Relaxed structures from a DFT study of In at the coincidence interface of Cu(111) with Si-terminated 3C-SiC(111)

They can include metastable forms and reference structures, such as a clean host or a free molecule. Learned potentials proposed many of the starting structures, and made any amorphous part.

A periodic cell (C36Cu90InSi36), relaxed in r2SCAN with the first 31 atoms held:
163
Lattice="8.8487 2.1895 0 -6.3205 6.5684 0 0 0 24.6907" pbc="T T T"
Si -6.311 6.565 21.035
Si -2.102 2.193 21.056
Si 0.854 2.906 21.062
Si 3.801 3.646 21.059
Si -4.214 4.379 21.062
Si -1.255 5.106 21.078
Si 1.691 5.828 21.056
Si -3.354 7.295 21.056
Si -0.404 8.031 21.062
C 4.23 1.941 21.624
C 2.111 4.128 21.624
C 5.064 4.869 21.624
C 1.278 1.195 21.674
C 7.186 2.686 21.674
C -0.829 3.401 21.689
C -2.945 5.589 21.689
C 0.008 6.327 21.689
C 2.941 7.057 21.674
Cu 1.317 2.078 23.549
Cu -1.25 2.238 23.498
Cu 6.401 2.279 23.549
Cu -0.014 4.308 23.487
Cu -2.566 4.429 23.487
Cu -3.741 6.535 23.498
Cu 1.226 6.544 23.498
Cu -6.311 6.565 23.499
Cu -1.185 6.579 23.487
Cu 3.686 6.581 23.549
Cu 3.895 2.175 23.578
Cu 2.481 4.3 23.578
Cu 5.029 4.463 23.578
Cu -0.005 1.453 0.891
Cu 2.56 1.458 0.899
Cu 5.102 1.458 0.894
Cu 1.257 3.618 0.893
Cu 3.803 3.648 0.909
Cu -1.277 3.652 0.869
Cu 6.321 3.665 0.899
Cu 0.018 5.814 0.869
Cu 2.529 5.82 0.899
Cu -5.041 5.854 0.89
Cu -2.501 5.855 0.868
Cu 5.05 5.867 0.893
Cu 1.288 8.015 0.891
Cu 1.283 0.73 2.944
Cu -2.52 2.929 2.943
Cu 0.006 2.915 2.944
Cu 7.599 2.92 2.944
Cu -3.774 5.119 2.943
Cu -1.248 5.107 2.939
Cu 1.275 5.096 2.942
Cu -2.498 7.297 2.941
Cu 0.025 7.289 2.943
Cu 2.545 7.296 2.943
Cu 2.545 2.913 2.953
Cu 5.077 2.92 2.953
Cu 3.804 5.111 2.953
Cu -1.254 2.198 4.995
Cu 1.284 2.184 4.992
Cu 3.824 2.187 4.995
Cu 6.344 2.191 4.993
Cu -2.511 4.384 5.01
Cu 0.016 4.372 5.011
Cu 2.542 4.365 4.995
Cu 5.07 4.387 4.996
Cu -6.3 6.568 4.982
Cu -3.759 6.57 4.993
Cu -1.235 6.566 5.01
Cu 1.282 6.554 4.994
Cu 3.808 6.568 4.992
Cu 0.014 1.458 7.02
Cu 2.581 1.464 7.038
Cu 6.325 3.669 7.038
Cu -5.025 5.845 7.019
Cu 2.545 5.808 7.037
Cu 1.295 8.017 7.019
Cu 5.106 1.469 7.063
Cu 1.285 3.62 7.063
Cu 3.817 3.647 7.051
Cu -1.253 3.653 7.078
Cu -2.491 5.848 7.077
Cu 0.029 5.823 7.076
Cu 5.061 5.853 7.063
Cu 1.335 0.772 9.025
Cu 7.553 2.933 9.025
Cu 2.575 7.236 9.024
Cu -0.008 2.901 9.115
Cu 2.58 2.918 9.129
Cu 5.073 2.937 9.129
Cu -2.552 2.954 9.128
Cu 1.289 5.042 9.126
Cu -3.757 5.148 9.113
Cu 3.812 5.087 9.127
Cu -2.441 7.325 9.128
Cu 0.062 7.273 9.114
Cu -1.234 5.108 9.168
In -6.294 6.566 11.121
Cu 6.237 2.108 11.168
Cu -1.352 2.221 11.157
Cu 1.278 2.322 11.168
Cu 1.323 6.447 11.153
Cu 3.946 6.513 11.164
Cu -3.68 6.655 11.153
Cu 3.783 2.209 11.332
Cu 5.088 4.337 11.331
Cu -2.491 4.419 11.261
Cu -0.007 4.364 11.265
Cu 2.595 4.4 11.325
Cu -1.206 6.541 11.263
Si 2.949 0.733 13.449
Si 0.845 2.931 13.448
Si -4.188 4.373 13.448
Si 6.751 4.364 13.448
Si -1.255 5.105 13.433
Si 1.704 5.839 13.447
Si -0.423 8.011 13.447
Si 3.802 3.646 13.469
Si -6.312 6.564 13.642
C 1.279 1.234 14.143
C 4.218 1.941 14.117
C 7.149 2.667 14.143
C -0.84 3.403 14.111
C 2.116 4.137 14.117
C 5.07 4.859 14.117
C -2.937 5.598 14.111
C 0.012 6.316 14.11
C 2.974 7.034 14.143
Si 1.278 1.225 16.029
Si 4.219 1.943 16.016
Si 7.159 2.671 16.029
Si -0.837 3.403 16.008
Si 2.117 4.135 16.016
Si 5.067 4.859 16.016
Si -2.939 5.594 16.007
Si 0.009 6.319 16.007
Si 2.966 7.041 16.029
C -0.417 1.7 16.638
C 2.54 2.435 16.648
C 5.48 3.159 16.648
C -2.52 3.892 16.639
C 0.429 4.617 16.639
C 3.383 5.344 16.648
C -4.624 6.082 16.637
C -1.674 6.808 16.639
C 1.274 7.534 16.637
Si -0.414 1.701 18.528
Si 2.539 2.43 18.54
Si 5.485 3.161 18.54
Si -2.521 3.892 18.537
Si 0.429 4.616 18.537
Si 3.379 5.346 18.54
Si -4.624 6.079 18.528
Si -1.673 6.809 18.537
Si 1.272 7.536 18.528
C -6.312 6.565 19.145
C -2.094 2.189 19.155
C 0.849 2.909 19.157
C 3.801 3.646 19.155
C -4.209 4.381 19.157
C -1.255 5.105 19.17
C 1.69 5.837 19.155
C -3.362 7.29 19.155
C -0.405 8.026 19.157

A periodic cell (C36Cu90InSi36), relaxed in r2SCAN with the first 31 atoms held:
163
Lattice="8.8487 2.1895 0 -6.3205 6.5684 0 0 0 24.6907" pbc="T T T"
Si -6.311 6.565 21.035
Si -2.102 2.193 21.056
Si 0.854 2.906 21.062
Si 3.801 3.646 21.059
Si -4.214 4.379 21.062
Si -1.255 5.106 21.078
Si 1.691 5.828 21.056
Si -3.354 7.295 21.056
Si -0.404 8.031 21.062
C 4.23 1.941 21.624
C 2.111 4.128 21.624
C 5.064 4.869 21.624
C 1.278 1.195 21.674
C 7.186 2.686 21.674
C -0.829 3.401 21.689
C -2.945 5.589 21.689
C 0.008 6.327 21.689
C 2.941 7.057 21.674
Cu 1.317 2.078 23.549
Cu -1.25 2.238 23.498
Cu 6.401 2.279 23.549
Cu -0.014 4.308 23.487
Cu -2.566 4.429 23.487
Cu -3.741 6.535 23.498
Cu 1.226 6.544 23.498
Cu -6.311 6.565 23.499
Cu -1.185 6.579 23.487
Cu 3.686 6.581 23.549
Cu 3.895 2.175 23.578
Cu 2.481 4.3 23.578
Cu 5.029 4.463 23.578
Cu -0.001 1.442 0.891
Cu 2.566 1.448 0.902
Cu 5.107 1.448 0.9
Cu -1.271 3.642 0.868
Cu 1.265 3.607 0.893
Cu 3.812 3.637 0.913
Cu 6.326 3.655 0.903
Cu -5.036 5.845 0.89
Cu -2.495 5.848 0.87
Cu 0.027 5.805 0.87
Cu 2.538 5.808 0.898
Cu 5.059 5.859 0.895
Cu 1.293 8.003 0.893
Cu 1.293 0.711 2.946
Cu -2.507 2.911 2.946
Cu 0.017 2.895 2.939
Cu 7.609 2.896 2.948
Cu -3.762 5.107 2.943
Cu -1.234 5.093 2.934
Cu 1.294 5.077 2.942
Cu 2.559 7.272 2.943
Cu 2.56 2.893 2.957
Cu 5.091 2.899 2.969
Cu 3.826 5.094 2.956
Cu -2.487 7.281 2.956
Cu 0.039 7.269 2.953
Cu -1.235 2.163 4.99
Cu 1.304 2.156 4.99
Cu 3.841 2.163 5.023
Cu 6.364 2.156 5.018
Cu 0.039 4.348 4.992
Cu 2.585 4.344 4.994
Cu -2.498 4.369 4.995
Cu 5.101 4.356 5.015
Cu -1.219 6.541 5.022
Cu 1.307 6.519 5.003
Cu 3.836 6.542 4.999
Cu -3.748 6.553 5.01
Cu 2.564 8.711 4.981
Cu 0.043 1.375 6.991
Cu -1.257 3.636 7.019
Cu 1.352 3.618 7.014
Cu -4.999 5.797 7.041
Cu 1.317 7.96 7.045
Cu 2.591 1.434 7.078
Cu 5.118 1.429 7.096
Cu 3.862 3.614 7.092
Cu 6.368 3.615 7.073
Cu -2.48 5.822 7.086
Cu 0.051 5.787 7.08
Cu 2.591 5.789 7.052
Cu 5.096 5.811 7.072
Cu 1.376 0.627 9.105
Cu 7.598 2.792 9.098
Cu -3.72 5.072 9.131
Cu 1.37 5.093 9.145
Cu 0.077 7.227 9.14
Cu 2.615 7.242 9.092
Cu -2.562 2.878 9.163
In 0.052 2.857 9.164
Cu 2.673 2.866 9.193
Cu 5.125 2.874 9.184
Cu -1.233 5.118 9.183
Cu 3.842 5.062 9.159
Cu -2.433 7.274 9.17
Cu -6.262 6.515 11.122
Cu 6.367 2.052 11.217
Cu 1.404 6.486 11.184
Cu 3.929 6.544 11.188
Cu -3.71 6.561 11.198
Cu -1.313 2.059 11.254
Cu 1.331 2.122 11.329
Cu -2.447 4.342 11.276
Cu 2.615 4.332 11.34
Cu 5.099 4.308 11.348
Cu -1.166 6.494 11.286
Cu 3.862 2.121 11.395
Cu 0.075 4.337 11.378
Si -0.007 0.011 13.45
Si 2.933 0.746 13.459
Si 0.833 2.956 13.484
Si 3.796 3.659 13.481
Si -4.195 4.387 13.451
Si 6.743 4.373 13.475
Si -1.262 5.111 13.451
Si 1.694 5.846 13.457
Si -0.432 8.012 13.464
C 1.252 1.234 14.117
C 4.208 1.949 14.12
C 7.155 2.666 14.12
C -0.854 3.413 14.139
C 2.113 4.151 14.135
C 5.062 4.874 14.125
C -2.945 5.61 14.114
C 0.004 6.321 14.126
C 2.961 7.065 14.105
Si 1.262 1.225 16.01
Si 4.213 1.95 16.02
Si 7.163 2.672 16.01
Si -0.844 3.41 16.024
Si 2.114 4.144 16.027
Si 5.061 4.869 16.021
Si -2.946 5.603 16.011
Si 0.005 6.325 16.017
Si 2.957 7.06 16.002
C -0.423 1.704 16.637
C 2.529 2.436 16.642
C 5.481 3.164 16.64
C -2.527 3.901 16.646
C 0.424 4.623 16.649
C 3.377 5.361 16.643
C -4.632 6.089 16.631
C -1.68 6.815 16.643
C 1.271 7.541 16.634
Si -0.417 1.703 18.526
Si 2.534 2.432 18.536
Si 5.484 3.164 18.535
Si -2.526 3.897 18.541
Si 0.426 4.62 18.542
Si 3.376 5.354 18.536
Si -4.629 6.083 18.523
Si -1.677 6.813 18.539
Si 1.271 7.54 18.525
C 3.798 3.65 19.148
C -6.314 6.568 19.145
C -2.097 2.192 19.154
C 0.846 2.911 19.158
C -4.213 4.386 19.158
C -1.258 5.109 19.172
C 1.688 5.842 19.156
C -3.366 7.293 19.154
C -0.407 8.03 19.156

A slab (C36Cu91InSi36, net moment 3.6 μB), relaxed in r2SCAN with the first 31 atoms held:
164
Lattice="8.8487 2.1895 0 -6.3205 6.5684 0 0 0 35.41" pbc="T T F"
Si -2.102 2.193 14.074
Si 0.854 2.906 14.081
Si 3.801 3.646 14.077
Si -4.214 4.379 14.081
Si -1.255 5.105 14.096
Si 1.691 5.828 14.074
Si -6.311 6.565 14.053
Si -3.354 7.295 14.074
Si -0.404 8.031 14.081
C 4.23 1.941 14.643
C 2.111 4.127 14.643
C 5.064 4.869 14.643
C 1.278 1.195 14.693
C 7.186 2.686 14.693
C -0.829 3.401 14.708
C -2.944 5.589 14.708
C 0.008 6.327 14.708
C 2.941 7.057 14.693
Cu -1.25 2.238 16.516
Cu -0.014 4.308 16.505
Cu -2.566 4.429 16.505
Cu -3.741 6.535 16.516
Cu 1.226 6.544 16.516
Cu -6.311 6.565 16.517
Cu -1.185 6.579 16.505
Cu 1.317 2.078 16.568
Cu 3.895 2.175 16.596
Cu 6.401 2.278 16.568
Cu 2.481 4.3 16.596
Cu 5.029 4.463 16.596
Cu 3.686 6.581 16.568
In 7.166 2.674 4.481
Si 2.958 0.733 6.52
Si 5.915 1.463 6.487
Si 8.846 2.19 6.482
Si 0.849 2.916 6.506
Si 3.805 3.645 6.502
Si 6.753 4.366 6.487
Si -1.249 5.104 6.511
Si 1.693 5.837 6.505
Si 4.641 6.561 6.521
C 1.271 1.212 7.107
C 4.226 1.942 7.114
C -0.836 3.401 7.112
C 2.116 4.132 7.113
C 5.068 4.861 7.114
C -2.94 5.592 7.103
C 0.008 6.324 7.112
C 2.957 7.054 7.107
C 7.172 2.673 7.176
Si 1.272 1.214 9.016
Si 4.225 1.944 9.022
Si 7.172 2.673 9.039
Si -0.834 3.402 9.02
Si 2.115 4.132 9.023
Si 5.066 4.861 9.022
Si -2.939 5.593 9.024
Si 0.01 6.322 9.02
Si 2.957 7.052 9.016
C -0.41 1.701 9.645
C 2.537 2.427 9.641
C -2.519 3.891 9.645
C 0.429 4.618 9.646
C 3.379 5.351 9.641
C -4.627 6.079 9.635
C -1.675 6.808 9.645
C 1.274 7.536 9.645
C 5.486 3.16 9.651
Si -0.41 1.702 11.541
Si 2.538 2.428 11.546
Si 5.485 3.162 11.55
Si 3.378 5.348 11.546
Si -4.625 6.078 11.538
Si 1.273 7.536 11.541
Si -2.521 3.892 11.552
Si 0.43 4.616 11.551
Si -1.673 6.809 11.552
C -2.092 2.189 12.165
C 0.851 2.91 12.169
C 3.8 3.646 12.16
C -4.21 4.381 12.166
C -1.255 5.105 12.182
C 1.69 5.838 12.167
C -6.311 6.565 12.156
C -3.363 7.289 12.164
C -0.406 8.026 12.168
Cu -0.008 1.45 18.612
Cu 2.555 1.457 18.62
Cu 5.098 1.454 18.613
Cu -1.278 3.649 18.587
Cu 1.256 3.618 18.613
Cu 3.802 3.644 18.629
Cu 6.32 3.659 18.621
Cu 0.018 5.813 18.586
Cu 2.53 5.817 18.621
Cu -5.043 5.852 18.612
Cu -2.505 5.853 18.586
Cu 5.051 5.863 18.614
Cu 1.287 8.011 18.612
Cu 1.27 0.724 20.68
Cu -2.525 2.917 20.675
Cu -0.004 2.908 20.672
Cu 2.532 2.909 20.686
Cu 5.067 2.909 20.688
Cu 7.591 2.908 20.681
Cu -3.783 5.112 20.673
Cu -1.258 5.101 20.66
Cu 1.268 5.093 20.674
Cu 3.8 5.103 20.688
Cu -2.513 7.291 20.674
Cu 0.016 7.283 20.672
Cu 2.539 7.289 20.681
Cu -1.265 2.177 22.739
Cu 1.262 2.177 22.741
Cu 3.796 2.177 22.74
Cu 6.327 2.173 22.741
Cu -2.525 4.37 22.735
Cu -0.001 4.365 22.735
Cu 2.53 4.367 22.74
Cu 5.061 4.368 22.74
Cu -3.786 6.559 22.739
Cu -1.258 6.555 22.735
Cu 1.269 6.552 22.739
Cu 3.798 6.559 22.741
Cu 2.532 8.744 22.744
Cu -0.003 1.448 24.804
Cu 2.527 1.449 24.803
Cu 5.056 1.447 24.805
Cu -1.266 3.638 24.802
Cu 1.263 3.638 24.803
Cu 3.791 3.637 24.803
Cu 6.319 3.636 24.804
Cu -5.055 5.828 24.805
Cu -2.527 5.828 24.803
Cu 0 5.826 24.804
Cu 2.529 5.827 24.805
Cu 5.056 5.827 24.803
Cu 1.264 8.014 24.806
Cu 1.258 0.713 26.86
Cu -2.532 2.9 26.86
Cu -0.005 2.901 26.86
Cu 2.524 2.901 26.861
Cu 5.052 2.9 26.861
Cu 7.579 2.899 26.861
Cu -3.795 5.091 26.86
Cu -1.268 5.089 26.861
Cu 1.261 5.09 26.862
Cu 3.789 5.09 26.861
Cu -2.533 7.279 26.861
Cu -0.004 7.278 26.862
Cu 2.526 7.28 26.861
Cu -1.268 2.169 28.902
Cu 1.259 2.17 28.901
Cu 3.788 2.169 28.903
Cu 6.315 2.168 28.903
Cu -2.532 4.358 28.903
Cu -0.003 4.359 28.903
Cu 2.525 4.359 28.904
Cu 5.053 4.358 28.904
Cu -3.797 6.548 28.901
Cu -1.268 6.548 28.903
Cu 1.261 6.548 28.903
Cu 3.789 6.548 28.903
Cu 2.523 8.738 28.902

A slab (C36Cu91InSi36, net moment 3.6 μB), relaxed in r2SCAN with the first 31 atoms held:
164
Lattice="8.8487 2.1895 0 -6.3205 6.5684 0 0 0 35.41" pbc="T T F"
Si -2.102 2.193 14.074
Si 0.854 2.906 14.081
Si 3.801 3.646 14.077
Si -4.214 4.379 14.081
Si -1.255 5.105 14.096
Si 1.691 5.828 14.074
Si -6.311 6.565 14.053
Si -3.354 7.295 14.074
Si -0.404 8.031 14.081
C 4.23 1.941 14.643
C 2.111 4.127 14.643
C 5.064 4.869 14.643
C 1.278 1.195 14.693
C 7.186 2.686 14.693
C -0.829 3.401 14.708
C -2.944 5.589 14.708
C 0.008 6.327 14.708
C 2.941 7.057 14.693
Cu -1.25 2.238 16.516
Cu -0.014 4.308 16.505
Cu -2.566 4.429 16.505
Cu -3.741 6.535 16.516
Cu 1.226 6.544 16.516
Cu -6.311 6.565 16.517
Cu -1.185 6.579 16.505
Cu 1.317 2.078 16.568
Cu 3.895 2.175 16.596
Cu 6.401 2.278 16.568
Cu 2.481 4.3 16.596
Cu 5.029 4.463 16.596
Cu 3.686 6.581 16.568
In 1.268 7.533 4.441
Si 2.957 0.733 6.494
Si 0.857 2.914 6.494
Si 3.797 3.641 6.493
Si 6.753 4.355 6.547
Si -1.24 5.12 6.539
Si 1.695 5.825 6.465
Si -6.307 6.569 6.46
Si 4.624 6.569 6.547
Si -0.422 8.025 6.465
C 1.273 1.213 7.1
C 4.22 1.943 7.107
C 7.173 2.662 7.139
C -0.833 3.401 7.1
C 2.116 4.129 7.107
C 5.063 4.861 7.11
C -2.941 5.594 7.1
C 0.015 6.327 7.144
C 2.948 7.053 7.139
Si 1.272 1.212 9.009
Si 4.224 1.943 9.016
Si 7.172 2.668 9.024
Si -0.831 3.402 9.025
Si 2.115 4.133 9.016
Si 5.063 4.861 9.029
Si -2.941 5.596 9.025
Si 0.012 6.323 9.029
Si 2.954 7.052 9.024
C -0.411 1.699 9.638
C 2.536 2.427 9.636
C 5.488 3.159 9.645
C -2.519 3.891 9.642
C 0.43 4.617 9.648
C 3.378 5.349 9.645
C -4.626 6.08 9.638
C -1.676 6.809 9.648
C 1.273 7.538 9.65
Si -0.411 1.701 11.538
Si 2.538 2.428 11.543
Si 5.486 3.161 11.547
Si 3.377 5.347 11.547
Si -4.625 6.079 11.538
Si 1.272 7.538 11.543
Si -2.52 3.892 11.552
Si 0.43 4.615 11.552
Si -1.675 6.81 11.552
C -2.092 2.188 12.163
C 0.851 2.909 12.168
C 3.8 3.645 12.159
C -4.21 4.381 12.166
C -1.255 5.106 12.181
C 1.69 5.838 12.166
C -6.311 6.566 12.157
C -3.363 7.29 12.165
C -0.406 8.027 12.169
Cu -0.008 1.45 18.612
Cu 2.555 1.457 18.62
Cu 5.098 1.454 18.613
Cu -1.278 3.649 18.587
Cu 1.256 3.617 18.613
Cu 3.802 3.644 18.629
Cu 6.32 3.659 18.621
Cu 0.018 5.813 18.587
Cu 2.531 5.817 18.621
Cu -5.043 5.852 18.612
Cu -2.505 5.853 18.586
Cu 5.051 5.862 18.614
Cu 1.287 8.011 18.612
Cu 1.27 0.724 20.68
Cu -2.525 2.917 20.675
Cu -0.004 2.907 20.672
Cu 2.533 2.909 20.686
Cu 5.068 2.908 20.688
Cu 7.592 2.908 20.681
Cu -3.783 5.112 20.673
Cu -1.257 5.101 20.66
Cu 1.268 5.093 20.674
Cu 3.801 5.103 20.688
Cu -2.513 7.291 20.674
Cu 0.017 7.282 20.672
Cu 2.539 7.289 20.681
Cu -1.264 2.177 22.739
Cu 1.263 2.176 22.741
Cu 3.796 2.176 22.74
Cu 6.327 2.173 22.741
Cu -2.524 4.369 22.735
Cu -0.001 4.364 22.735
Cu 2.53 4.367 22.74
Cu 5.061 4.367 22.74
Cu -3.786 6.558 22.739
Cu -1.257 6.554 22.735
Cu 1.269 6.552 22.739
Cu 3.798 6.559 22.741
Cu 2.532 8.744 22.744
Cu -0.002 1.448 24.804
Cu 2.527 1.448 24.803
Cu 5.057 1.447 24.805
Cu -1.266 3.637 24.802
Cu 1.263 3.637 24.804
Cu 3.792 3.637 24.803
Cu 6.32 3.636 24.804
Cu -5.055 5.828 24.805
Cu -2.527 5.827 24.803
Cu 0.001 5.825 24.804
Cu 2.529 5.827 24.805
Cu 5.056 5.827 24.803
Cu 1.264 8.014 24.806
Cu 1.259 0.712 26.86
Cu -2.532 2.9 26.861
Cu -0.005 2.901 26.86
Cu 2.525 2.9 26.861
Cu 5.052 2.9 26.861
Cu 7.579 2.899 26.861
Cu -3.794 5.09 26.86
Cu -1.268 5.089 26.861
Cu 1.261 5.089 26.862
Cu 3.789 5.09 26.861
Cu -2.532 7.279 26.861
Cu -0.004 7.277 26.862
Cu 2.527 7.279 26.861
Cu -1.268 2.168 28.902
Cu 1.26 2.17 28.902
Cu 3.788 2.169 28.903
Cu 6.316 2.168 28.903
Cu -2.532 4.358 28.903
Cu -0.003 4.359 28.903
Cu 2.525 4.359 28.904
Cu 5.053 4.357 28.904
Cu -3.797 6.548 28.901
Cu -1.268 6.547 28.903
Cu 1.261 6.548 28.903
Cu 3.789 6.548 28.903
Cu 2.523 8.737 28.902

A slab (C36Cu90InSi36, net moment 6.5 μB), relaxed in r2SCAN with the first 31 atoms held:
163
Lattice="8.8487 2.1895 0 -6.3205 6.5684 0 0 0 35.41" pbc="T T F"
Si -2.102 2.193 14.074
Si 0.854 2.906 14.081
Si 3.801 3.646 14.077
Si -4.214 4.379 14.081
Si -1.255 5.105 14.096
Si 1.691 5.828 14.074
Si -6.311 6.565 14.053
Si -3.354 7.295 14.074
Si -0.404 8.031 14.081
C 4.23 1.941 14.643
C 2.111 4.127 14.643
C 5.064 4.869 14.643
C 1.278 1.195 14.693
C 7.186 2.686 14.693
C -0.829 3.401 14.708
C -2.944 5.589 14.708
C 0.008 6.327 14.708
C 2.941 7.057 14.693
Cu -1.25 2.238 16.516
Cu -0.014 4.308 16.505
Cu -2.566 4.429 16.505
Cu -3.741 6.535 16.516
Cu 1.226 6.544 16.516
Cu -6.311 6.565 16.517
Cu -1.185 6.579 16.505
Cu 1.317 2.078 16.568
Cu 3.895 2.175 16.596
Cu 6.401 2.278 16.568
Cu 2.481 4.3 16.596
Cu 5.029 4.463 16.596
Cu 3.686 6.581 16.568
Si -2.099 2.188 6.505
Si 0.851 2.918 6.506
Si 3.801 3.646 6.503
Si -4.202 4.375 6.505
Si -1.255 5.105 6.501
Si 1.694 5.833 6.505
Si -6.311 6.565 6.502
Si -3.359 7.295 6.505
Si -0.414 8.023 6.505
C 1.274 1.213 7.109
C 4.223 1.943 7.118
C 7.172 2.673 7.11
C -0.834 3.403 7.114
C 2.116 4.132 7.118
C 5.065 4.862 7.118
C -2.939 5.592 7.114
C 0.009 6.321 7.114
C 2.959 7.051 7.109
Si 1.274 1.213 9.018
Si 4.224 1.943 9.024
Si 7.172 2.673 9.018
Si -0.835 3.403 9.023
Si 2.116 4.132 9.024
Si 5.065 4.863 9.024
Si -2.939 5.593 9.023
Si 0.009 6.32 9.023
Si 2.959 7.051 9.018
C -0.412 1.699 9.636
C 2.537 2.427 9.643
C 5.489 3.159 9.643
C -2.519 3.891 9.647
C 0.429 4.618 9.647
C 3.379 5.35 9.643
C -4.626 6.079 9.636
C -1.675 6.807 9.647
C 1.274 7.538 9.636
Si -0.412 1.7 11.538
Si 2.538 2.428 11.547
Si 5.488 3.161 11.547
Si 3.378 5.349 11.547
Si -4.625 6.078 11.538
Si 1.272 7.538 11.538
Si -2.521 3.892 11.553
Si 0.429 4.616 11.553
Si -1.673 6.808 11.553
C -2.092 2.188 12.164
C 0.85 2.909 12.166
C 3.801 3.646 12.157
C -4.209 4.381 12.166
C -1.255 5.105 12.182
C 1.69 5.839 12.164
C -6.311 6.565 12.155
C -3.363 7.289 12.164
C -0.405 8.026 12.167
Cu -0.011 1.45 18.613
Cu 2.552 1.456 18.619
Cu 5.097 1.453 18.614
Cu -1.279 3.65 18.585
Cu 1.255 3.618 18.612
Cu 3.802 3.643 18.628
Cu 6.319 3.658 18.622
Cu 0.018 5.814 18.587
Cu 2.53 5.817 18.622
Cu -5.046 5.851 18.613
Cu -2.507 5.853 18.585
Cu 5.05 5.862 18.612
Cu 1.286 8.011 18.616
Cu 1.265 0.723 20.68
Cu -2.522 2.917 20.672
Cu -0.005 2.911 20.67
Cu 2.531 2.909 20.681
Cu 5.069 2.906 20.688
Cu 7.591 2.908 20.689
Cu -3.786 5.108 20.67
Cu -1.261 5.105 20.657
Cu 1.268 5.097 20.674
Cu 3.801 5.102 20.686
Cu -2.517 7.29 20.672
Cu 0.015 7.284 20.68
Cu 2.537 7.289 20.688
Cu -1.258 2.177 22.745
Cu 1.259 2.175 22.735
Cu 3.795 2.174 22.733
Cu -2.526 4.368 22.731
Cu -0.012 4.375 22.726
Cu 2.529 4.367 22.733
Cu 5.074 4.368 22.732
Cu -3.793 6.543 22.73
Cu 3.794 6.549 22.747
Cu -1.265 6.559 22.741
Cu 6.327 2.173 22.755
Cu 1.265 6.552 22.753
Cu 2.53 8.74 22.759
Cu 0 1.444 24.824
Cu 2.525 1.405 24.766
Cu 5.055 1.451 24.824
Cu -1.275 3.64 24.806
Cu 6.336 3.639 24.818
Cu 1.225 3.657 24.766
Cu 3.826 3.656 24.766
Cu -5.062 5.808 24.819
Cu -2.529 5.818 24.806
Cu -0.016 5.838 24.817
Cu 2.522 5.823 24.824
Cu 5.062 5.829 24.808
Cu 1.263 8.013 24.833
Cu 1.223 0.651 26.898
Cu -2.544 2.906 26.884
Cu -0.08 2.895 26.894
In 2.522 2.902 26.943
Cu 5.121 2.903 26.899
Cu 7.582 2.893 26.899
Cu -3.789 5.098 26.883
Cu -1.269 5.08 26.883
Cu 1.221 5.152 26.899
Cu 3.818 5.158 26.895
Cu -2.493 7.22 26.894
Cu -0.003 7.287 26.899
Cu 2.516 7.28 26.899
Cu 0 4.348 28.948
Cu -2.534 4.359 28.927
Cu -3.792 6.56 28.947
Cu -1.294 2.162 28.951
Cu 6.32 2.163 28.964
Cu 5.037 4.36 28.95
Cu -1.253 6.532 28.951
Cu 1.26 6.558 28.963
Cu 3.792 6.572 28.951
Cu 2.512 8.735 28.963
Cu 1.211 2.145 29.084
Cu 3.83 2.143 29.084
Cu 2.523 4.412 29.085
